Relaxed structures: Pnma CaSnO3(001) on F-43m BeTe(110)

1 cell of CaSnO3(001) on 2 of BeTe(110), with [100] along [001]; the film is strained by +1.2% and −0.7% in the plane and −0.1% along its normal. The learned potential PET-MAD placed the film on the substrate, for up to three pairs of terminations. DFT then relaxed up to 6 Å on each side of the interface, with the rest of the substrate held and the rest of the film rigid, and the same atoms of each slab alone.

The interface (20 Be, 14 Ca, 42 O, 14 Sn and 20 Te atoms), relaxed in r2SCAN+rVV10:
110
Lattice="0 5.6448 0 -7.983 0 0 0 0 51.2" pbc="T T F"
Te -7.978 1.301 6.616
Te -3.986 1.301 6.616
Be -5.982 2.413 7.257
Be -1.99 2.413 7.257
Be -7.981 0.013 8.697
Be -3.989 0.013 8.697
Te -5.985 4.237 8.78
Te -1.993 4.237 8.78
Te -7.981 1.399 10.744
Te -3.989 1.399 10.744
Be -5.985 2.812 10.771
Be -1.994 2.812 10.771
Be -3.991 0 12.741
Be 0 0 12.741
Te -5.987 4.234 12.741
Te -1.996 4.234 12.741
Te -3.991 1.411 14.737
Te 0 1.411 14.737
Be -5.987 2.822 14.737
Be -1.996 2.822 14.737
Be -3.991 0 16.732
Be 0 0 16.732
Te -5.987 4.234 16.732
Te -1.996 4.234 16.732
Te -3.991 1.411 18.728
Te 0 1.411 18.728
Be -5.987 2.822 18.728
Be -1.996 2.822 18.728
Te -5.979 4.232 20.717
Te -2.001 4.251 20.701
Be -7.969 5.629 20.709
Be -3.999 5.641 20.727
Be -2.057 2.787 22.62
Te -4.033 1.4 22.729
Te -0.03 1.44 22.651
Be -6.03 2.862 22.727
Te -2.041 4.024 24.658
Te -6.073 4.214 24.728
Be -3.179 0.42 24.794
Be -7.466 0.462 24.776
O -7.499 1.035 26.14
O -2.913 0.928 26.16
O -5.005 2.45 27.023
Sn -3.012 2.728 27.137
Sn -7.013 2.752 27.137
Ca -1.108 5.431 27.284
Ca -5.022 0.208 27.358
O -1.015 2.999 27.683
O -6.663 4.468 28.246
O -3.368 4.464 28.228
O -6.71 1.625 28.882
O -3.277 1.637 28.905
O -1.026 0.097 29.48
Ca -5.012 2.983 29.788
Ca -1.022 2.449 29.995
Sn -7.021 5.556 29.964
Sn -3.014 5.555 29.972
O -5.013 5.348 30.442
O -7.437 3.867 31.039
O -2.591 3.867 31.038
O -7.441 1.045 31.612
O -2.589 1.044 31.614
O -5.014 2.528 32.14
Ca -1.024 5.268 32.621
Sn -7.009 2.736 32.697
Sn -3.018 2.737 32.697
Ca -5.009 0.206 32.774
O -1.023 2.945 33.253
O -6.581 4.429 33.781
O -3.449 4.428 33.783
O -6.58 1.606 34.365
O -3.445 1.606 34.366
O -1.023 0.119 34.893
Ca -5.009 3.029 35.374
Sn -7.01 5.559 35.45
Ca -1.024 2.446 35.525
Sn -3.018 5.559 35.451
O -5.013 5.353 36.007
O -7.437 3.866 36.533
O -2.59 3.865 36.533
O -7.441 1.045 37.117
O -2.589 1.044 37.119
O -5.014 2.528 37.645
Ca -1.024 5.268 38.127
Sn -7.009 2.736 38.203
Sn -3.018 2.737 38.203
Ca -5.009 0.206 38.279
O -1.023 2.945 38.758
O -6.581 4.429 39.286
O -3.449 4.428 39.288
O -6.568 1.57 39.858
O -3.461 1.569 39.857
O -1.021 0.119 40.42
Ca -5.014 2.993 40.889
Ca -1.02 2.407 40.963
Sn -7.01 5.546 40.98
Sn -3.015 5.546 40.981
O -5.012 5.293 41.558
O -7.354 3.734 41.849
O -2.673 3.732 41.849
O -7.37 1.047 42.676
O -2.66 1.046 42.681
O -5.012 2.378 43.543
Sn -7.084 2.869 43.642
Sn -2.939 2.869 43.644
Ca -5.011 5.633 43.836
Ca -1.021 0.018 44.11
O -1.019 2.42 44.34
O -6.923 4.572 44.595
O -3.1 4.572 44.599

The strained slab of Pnma CaSnO3(001) alone (14 Ca, 42 O and 14 Sn atoms), relaxed in r2SCAN+rVV10:
70
Lattice="0 5.6448 0 -7.983 0 0 0 0 32" pbc="T T F"
O -7.107 0.887 6.859
O -2.944 0.886 6.86
O -5.026 3.019 7.128
Ca -5.026 5.439 7.352
Ca -1.033 5.465 7.613
Sn -6.945 2.581 7.814
Sn -3.106 2.581 7.814
O -1.034 3.064 7.931
O -6.661 4.399 8.778
O -3.391 4.399 8.779
O -6.67 1.711 9.599
O -3.379 1.713 9.601
O -1.034 0.157 9.894
Ca -5.026 3.052 10.482
Sn -7.021 5.55 10.473
Sn -3.03 5.55 10.473
Ca -1.034 2.459 10.56
O -5.026 5.327 11.03
O -7.465 3.88 11.589
O -2.586 3.881 11.59
O -7.453 1.024 12.161
O -2.601 1.022 12.164
O -5.025 2.506 12.69
Sn -7.021 2.715 13.247
Sn -3.03 2.715 13.247
Ca -1.035 5.246 13.171
Ca -5.02 0.184 13.324
O -1.034 2.924 13.803
O -6.593 4.407 14.331
O -3.461 4.406 14.333
O -6.591 1.584 14.915
O -3.457 1.584 14.915
O -1.035 0.097 15.443
Ca -5.021 3.007 15.924
Sn -7.022 5.537 16
Sn -3.029 5.537 16.001
Ca -1.035 2.424 16.075
O -5.025 5.331 16.557
O -7.449 3.844 17.083
O -2.602 3.844 17.083
O -7.453 1.024 17.667
O -2.601 1.022 17.669
O -5.025 2.506 18.195
Ca -1.035 5.246 18.677
Ca -5.02 0.184 18.829
Sn -7.021 2.715 18.753
Sn -3.03 2.715 18.752
O -1.034 2.924 19.308
O -6.593 4.407 19.836
O -3.461 4.406 19.838
O -6.579 1.548 20.408
O -3.473 1.547 20.407
O -1.033 0.097 20.97
Ca -5.025 2.972 21.438
Ca -1.032 2.385 21.513
Sn -7.021 5.524 21.529
Sn -3.027 5.524 21.531
O -5.024 5.271 22.108
O -7.366 3.713 22.399
O -2.685 3.711 22.399
O -7.381 1.025 23.226
O -2.671 1.024 23.231
O -5.024 2.356 24.093
Sn -7.096 2.847 24.191
Sn -2.95 2.847 24.193
Ca -5.022 5.611 24.386
Ca -1.032 5.641 24.66
O -1.031 2.398 24.89
O -6.935 4.55 25.145
O -3.111 4.55 25.149
